Relaxed structures: Cmcm ZrSi(001) on P4/mmm MnPt(110)

3 cells of ZrSi(001) on 4 of MnPt(110), with [1-10] along [1-11]; the film is strained by +3.7% and +0.3% in the plane and −1.4% along its normal. The learned potential PET-MAD placed the film on the substrate, for up to three pairs of terminations. DFT then relaxed up to 6 Å on each side of the interface, with the rest of the substrate held and the rest of the film rigid, and the same atoms of each slab alone.

The interface (24 Mn, 24 Pt, 21 Si and 21 Zr atoms), relaxed in r2SCAN+rVV10:
90
Lattice="3.6488 3.9959 0 -7.2976 7.9918 0 0 0 38.4" pbc="T T F"
Mn 0 1.998 7.554
Pt -1.824 3.996 7.554
Pt 1.824 3.996 7.554
Mn -3.649 5.994 7.554
Mn 0 5.994 7.554
Pt -5.473 7.992 7.554
Pt -1.824 7.992 7.554
Mn -3.649 9.99 7.554
Mn 0 0 9.552
Pt -1.824 1.998 9.552
Pt 1.824 1.998 9.552
Mn -3.649 3.996 9.552
Mn 0 3.996 9.552
Pt -5.473 5.994 9.552
Pt -1.824 5.994 9.552
Mn -3.649 7.992 9.552
Mn 0 1.998 11.55
Pt -1.824 3.996 11.55
Pt 1.824 3.996 11.55
Mn -3.649 5.994 11.55
Mn 0 5.994 11.55
Pt -5.473 7.992 11.55
Pt -1.824 7.992 11.55
Mn -3.649 9.99 11.55
Mn -0.011 4.008 13.541
Pt 1.816 6 13.538
Mn -7.269 7.996 13.531
Pt -5.455 10.001 13.52
Pt -1.818 9.966 13.546
Pt -1.844 6.003 13.575
Mn -3.644 7.982 13.559
Mn -0.017 7.987 13.581
Mn 0.019 2.029 15.494
Pt -1.827 4.005 15.535
Pt 1.863 4.016 15.482
Pt -5.475 7.986 15.495
Mn -3.637 9.98 15.535
Mn -3.701 5.978 15.621
Mn -0.017 5.994 15.576
Pt -1.883 7.977 15.633
Pt -5.429 9.951 17.424
Mn -0.062 0.099 17.516
Pt -1.701 2.154 17.525
Mn 0.231 4.066 17.502
Pt -1.943 5.77 17.612
Pt -5.55 6.11 17.573
Mn -0.125 7.784 17.649
Mn -3.538 8.002 17.913
Si -5.725 7.953 19.505
Si 1.372 5.241 19.664
Si -2.001 6.691 19.768
Zr -1.213 3.92 19.853
Zr -4.646 5.327 19.937
Zr -4.678 10.586 19.861
Zr -0.066 1.258 21.547
Si 0.938 3.833 21.592
Zr -0.003 6.658 21.648
Zr -3.698 7.984 21.587
Si -2.646 10.545 21.625
Si -2.626 5.26 21.677
Zr -1.052 3.944 23.499
Zr -4.702 5.3 23.498
Si 1.572 5.346 23.457
Si -2.075 6.728 23.485
Si -5.746 8.045 23.455
Zr -4.713 10.611 23.476
Zr -0.024 1.328 25.325
Si 0.995 3.898 25.326
Si -2.653 5.23 25.326
Zr -0.024 6.656 25.325
Zr -3.673 7.988 25.325
Si -2.653 10.558 25.326
Zr -1.063 3.944 27.155
Zr -4.712 5.276 27.155
Si 1.564 5.374 27.162
Si -2.085 6.706 27.162
Si -5.733 8.038 27.162
Zr -4.712 10.604 27.155
Zr -0.03 1.314 29.041
Si 0.996 3.896 28.991
Si -2.653 5.228 28.991
Zr -0.03 6.642 29.041
Zr -3.679 7.974 29.041
Si -2.653 10.556 28.991
Zr -1.056 3.958 30.714
Zr -4.705 5.29 30.714
Zr -4.705 10.617 30.714
Si 1.494 5.207 30.924
Si -2.155 6.539 30.924
Si -5.804 7.871 30.924

The strained slab of Cmcm ZrSi(001) alone (21 Si and 21 Zr atoms), relaxed in r2SCAN+rVV10:
42
Lattice="3.6488 3.9959 0 -7.2976 7.9918 0 0 0 25.6" pbc="T T F"
Si 1.675 5.247 7.173
Si -1.974 6.579 7.173
Si -5.623 7.911 7.173
Zr -0.879 3.993 7.403
Zr -4.528 5.325 7.403
Zr -4.528 10.653 7.403
Zr 0.138 1.337 9.065
Si 1.165 3.911 9.111
Si -2.484 5.243 9.111
Zr 0.138 6.665 9.065
Zr -3.511 7.997 9.065
Si -2.484 10.571 9.111
Si 1.737 5.404 10.947
Si -1.912 6.736 10.947
Si -5.561 8.068 10.947
Zr -0.88 3.991 10.958
Zr -4.529 5.323 10.958
Zr -4.529 10.651 10.958
Zr 0.149 1.356 12.801
Si 1.169 3.926 12.801
Si -2.48 5.258 12.801
Zr 0.149 6.684 12.801
Zr -3.5 8.016 12.801
Si -2.48 10.586 12.801
Zr -0.89 3.972 14.631
Zr -4.539 5.304 14.631
Si 1.737 5.402 14.638
Si -1.911 6.734 14.638
Si -5.56 8.066 14.638
Zr -4.539 10.632 14.631
Zr 0.143 1.342 16.517
Si 1.169 3.924 16.467
Si -2.479 5.256 16.467
Zr 0.143 6.67 16.517
Zr -3.506 8.002 16.517
Si -2.479 10.584 16.467
Zr -0.883 3.986 18.189
Zr -4.532 5.318 18.189
Zr -4.532 10.646 18.189
Si 1.667 5.235 18.4
Si -1.982 6.567 18.4
Si -5.631 7.899 18.4
